Relaxed surfaces of BeWN2 (P63mc)

Miller indices refer to the conventional cell with roughly a = 2.9 Å, c = 9.7 Å. A slab's termination, or an adsorbate's site, needn't be the most stable one. Unless it was free, the lattice is the bulk crystal's, which may come from another functional.

A (0001) slab (8 Be, 16 N and 8 W atoms), relaxed in r2SCAN with the first 20 atoms held:
32
Lattice="2.8495 0 0 0 4.9354 0 0 0 34.8994" pbc="T T F"
Be 0 1.645 12.41
Be 1.425 4.113 12.41
N 1.425 0.823 13.195
N 0 3.29 13.195
W 0 0 14.6
W 1.425 2.468 14.6
N 1.425 0.823 15.837
N 0 3.29 15.837
Be 1.425 0.823 17.45
Be 0 3.29 17.45
N 0 1.645 18.234
N 1.425 4.113 18.234
W 0 0 19.639
W 1.425 2.468 19.639
N 0 1.645 20.876
N 1.425 4.113 20.876
Be 0 1.645 22.49
Be 1.425 4.113 22.49
N 1.425 0.823 23.274
N 0 3.29 23.274
Be 1.425 0.756 7.737
N 0 1.542 8.181
N 1.425 4.18 8.339
W 1.425 2.502 9.518
W 0 4.917 9.651
N 0 1.682 10.782
N 1.425 4.08 10.829
W 0 4.927 24.627
W 1.425 2.481 24.785
N 1.425 0.73 26.044
N 0 3.373 25.997
Be 0 4.833 26.845

A (10-10) slab (10 Be, 20 N and 10 W atoms), relaxed in r2SCAN:
40
Lattice="2.8495 0 0 0 10.0797 0 0 0 27.0785" pbc="T T F"
W 0 2.581 7.428
N 1.425 3.864 8.097
N 1.425 1.243 8.182
Be 0 0.308 8.603
Be 1.425 5.414 8.584
N 0 8.848 8.932
N 0 6.181 9.084
W 1.425 7.72 9.746
W 1.425 2.622 9.864
N 0 1.292 10.736
N 0 3.854 10.683
Be 0 5.498 10.677
Be 1.425 0.449 11.422
N 1.425 8.903 11.412
N 1.425 6.285 11.47
W 0 2.661 12.35
W 0 7.681 12.256
Be 1.425 5.507 13.136
N 1.425 1.258 13.155
N 1.425 3.888 13.174
Be 0 0.467 13.943
N 0 6.298 13.924
N 0 8.928 13.905
W 1.425 7.7 14.729
W 1.425 2.642 14.823
N 0 1.245 15.609
N 0 3.863 15.667
Be 0 5.489 15.657
N 1.425 6.332 16.342
Be 1.425 0.458 16.401
N 1.425 8.894 16.395
W 0 7.662 17.215
W 0 2.68 17.333
N 1.425 1.142 17.994
N 1.425 3.808 18.147
Be 0 0.374 18.494
Be 1.425 5.348 18.475
N 0 6.283 18.896
N 0 8.904 18.982
W 1.425 7.621 19.651

A (0001) slab (4 Be, 8 N and 4 W atoms), relaxed in r2SCAN with the first 8 atoms held:
16
Lattice="2.8495 0 0 -1.4247 2.4677 0 0 0 33.2862" pbc="T T F"
Be 0 1.645 12.41
N 1.425 0.823 13.195
W 0 0 14.6
N 1.425 0.823 15.837
Be 1.425 0.823 17.45
N 0 1.645 18.234
W 0 0 19.639
N 0 1.645 20.876
Be 1.425 0.823 7.516
N 0 1.645 7.864
W 0 0 9.534
N 0 1.645 10.786
Be 0 1.645 22.506
N 1.425 0.823 23.27
W 0 0 24.73
N 1.425 0.823 25.847

A (10-11) slab (10 Be, 20 N and 10 W atoms), relaxed in r2SCAN with the first 13 atoms held:
40
Lattice="2.8495 0 0 1.4247 10.3774 0 0 0 26.79" pbc="T T F"
Be 2.849 4.536 11.244
W 2.849 1.377 12.164
N 1.425 5.103 12.229
N 2.849 10.194 12.629
N 1.425 7.669 12.857
Be 1.425 9.236 13.241
N 1.425 2.382 13.257
W 2.849 6.272 13.362
Be 1.425 3.949 13.641
W 1.425 0.79 14.561
N 2.849 4.516 14.626
N 1.425 9.607 15.026
N 2.849 7.082 15.254
W 2.849 2.513 7.379
N 1.425 1.008 7.756
N 1.425 8.742 7.906
Be 1.425 10.347 7.869
N 1.425 3.602 8.35
W 2.849 7.527 8.6
Be 1.425 5.17 8.917
W 1.425 1.947 9.738
N 2.849 5.692 9.821
N 2.849 0.443 10.276
N 2.849 8.257 10.436
N 2.849 2.954 10.826
Be 2.849 9.856 10.785
W 1.425 6.847 10.967
N 2.849 1.739 15.684
W 1.425 5.705 15.737
Be 2.849 8.679 15.655
Be 2.849 3.306 16.024
N 1.425 3.952 16.845
W 2.849 0.232 17.083
N 2.849 8.923 17.361
Be 1.425 8 17.702
N 1.425 6.331 17.862
N 1.425 1.158 18.131
W 2.849 4.833 18.066
Be 1.425 2.586 18.993
N 2.849 3.443 19.281

A (20-21) slab (18 Be, 36 N and 18 W atoms), relaxed in r2SCAN with the first 27 atoms held:
72
Lattice="2.8495 0 0 1.4247 20.3099 0 0 0 26.6123" pbc="T T F"
Be 2.849 20.243 11.186
N 2.849 10.817 11.69
W 1.425 17.314 11.656
N 1.425 5.714 11.894
N 2.849 13.439 12.011
N 1.425 8.337 12.215
Be 2.849 15.04 12.207
W 2.849 2.006 12.269
Be 1.425 9.938 12.411
N 1.425 0.512 12.915
W 2.849 7.009 12.881
N 1.425 15.719 13.119
N 1.425 3.134 13.236
Be 1.425 4.735 13.432
N 1.425 18.342 13.44
W 2.849 12.011 13.494
Be 1.425 19.943 13.636
N 1.425 10.517 14.139
W 2.849 17.014 14.106
N 2.849 5.414 14.343
N 1.425 13.139 14.46
W 1.425 1.707 14.718
N 2.849 8.037 14.664
Be 1.425 14.74 14.656
Be 2.849 9.638 14.86
W 1.425 6.709 15.331
N 2.849 0.212 15.364
W 2.849 2.527 7.393
N 1.425 1.079 7.944
Be 2.849 0.068 8.163
N 1.425 3.717 8.226
N 1.425 18.794 8.381
W 2.849 12.567 8.654
Be 1.425 5.208 8.92
W 2.849 17.684 9.227
N 1.425 11.166 9.256
N 2.849 5.918 9.517
N 1.425 13.786 9.456
W 1.425 2.248 9.807
N 2.849 8.599 9.762
Be 2.849 10.197 9.79
Be 1.425 15.409 9.821
W 1.425 7.367 10.394
N 2.849 0.834 10.528
N 2.849 16.026 10.666
N 2.849 3.388 10.765
Be 2.849 5.028 11
W 1.425 12.32 11.048
N 2.849 18.637 10.961
N 2.849 15.464 15.538
N 2.849 2.796 15.704
Be 2.849 4.389 15.876
N 2.849 18.023 15.884
W 1.425 11.724 16.005
Be 2.849 19.677 16.077
N 2.849 10.107 16.515
W 1.425 16.706 16.547
N 1.425 5.104 16.636
N 2.849 12.767 16.92
Be 1.425 9.221 16.972
W 2.849 1.497 17.274
N 1.425 7.599 17.354
Be 2.849 14.286 17.381
W 2.849 6.135 17.74
N 2.849 20.174 17.74
N 1.425 15.136 18.019
Be 1.425 19.352 18.146
N 1.425 2.533 18.218
N 1.425 17.733 18.44
Be 1.425 4.039 18.928
W 2.849 16.366 18.937
N 2.849 4.916 19.128
